Relaxed structures from a DFT study of the aqueous cleavage of the Si-O bond of Si(OH)3-OH by H3PO4 with H3O⁺; 3 further explicit waters, its parts already together

They can include metastable forms and fragments. Learned potentials proposed many of the starting structures.

The reactants' complex (16 H, 12 O, 1 P and 1 Si atoms, charge +1, singlet), relaxed in B3LYP-D4 in a continuum of water:
30
pbc="F F F"
O -1.829 -2.325 -2.429
Si -1.237 -1.654 -1.065
O -0.696 -2.795 -0.009
O 0.066 -0.756 -1.496
O -2.386 -0.788 -0.324
O 3.418 0.35 1.856
P 2.075 0.628 1.071
O 0.857 0.305 1.999
O 2.185 -0.476 -0.026
O 1.971 2.032 0.578
O -1.592 1.329 1.161
O 0.253 -2.09 2.483
O -0.291 1.588 -2.779
O -0.216 2.809 -0.459
H -2.663 -2.819 -2.399
H -0.146 -3.52 -0.347
H -0.065 0.07 -2.032
H -2.143 -0.023 0.257
H 3.634 1.001 2.547
H 0.665 -0.698 2.222
H 1.367 -0.592 -0.614
H -0.879 2.315 0.134
H -0.806 1.001 1.655
H -2.192 1.718 1.816
H 1.018 -2.648 2.698
H -0.087 -2.426 1.62
H -1.123 1.674 -3.275
H 0.411 1.85 -3.398
H -0.269 2.394 -1.379
H 0.703 2.547 -0.068

The products' complex (16 H, 12 O, 1 P and 1 Si atoms, charge +1, singlet), relaxed in B3LYP-D4 in a continuum of water:
30
pbc="F F F"
O -1.242 -2.426 0.818
Si 0.158 -1.868 0.188
O -0.09 -1.27 -1.292
O 1.346 -2.971 0.097
O -1.983 1.62 0.958
O 0.396 1.726 1.936
P 1.336 0.637 1.558
O 2.27 0.923 0.356
O 0.538 -0.684 1.272
O 2.392 0.277 2.671
O -1.321 1.174 -1.499
O 1.289 1.977 -1.744
O -3.055 -0.543 1.793
O 1.899 -0.529 -2.811
H -1.685 -3.189 0.415
H 0.686 -1.055 -1.902
H 1.691 -3.397 0.897
H -2.425 0.759 1.32
H -1.063 1.693 1.394
H 1.864 1.396 -0.465
H 2.021 0.072 3.549
H -1.029 0.23 -1.515
H -1.799 1.469 -0.033
H -1.988 1.272 -2.197
H 0.306 1.876 -1.72
H 1.476 2.915 -1.905
H -3.102 -0.59 2.761
H -2.456 -1.275 1.52
H 1.748 -0.657 -3.761
H 1.823 0.437 -2.659

An intermediate (16 H, 12 O, 1 P and 1 Si atoms, charge +1, singlet), relaxed in B3LYP-D4 in a continuum of water:
30
pbc="F F F"
O 2.361 -0.603 -1.201
Si 1.169 -1.189 -0.22
O 0.512 -2.701 -0.341
O 2.288 -1.572 1.065
O -0.092 -0.767 -1.631
O 0.731 2.298 0.204
P 0.199 1.327 1.317
O 0.954 1.544 2.584
O -1.324 1.578 1.547
O 0.32 -0.127 0.776
O 2.567 -0.31 3.169
O -2.832 1.242 -0.542
O -2.629 -1.433 -1.102
O -0.613 1.845 -1.993
H 2.121 -0.378 -2.112
H 0.838 -3.328 0.321
H 3.093 -2.044 0.802
H -0.2 0.192 -1.877
H 0.264 2.233 -0.688
H 1.941 0.501 3.012
H -1.942 1.448 0.749
H 3.478 0.026 3.244
H 2.492 -0.883 2.262
H -1.018 -1.098 -1.46
H -3.733 1.597 -0.5
H -2.913 0.276 -0.733
H -2.741 -2.045 -0.356
H -3.145 -1.817 -1.83
H -1.542 1.814 -1.662
H -0.604 2.375 -2.805
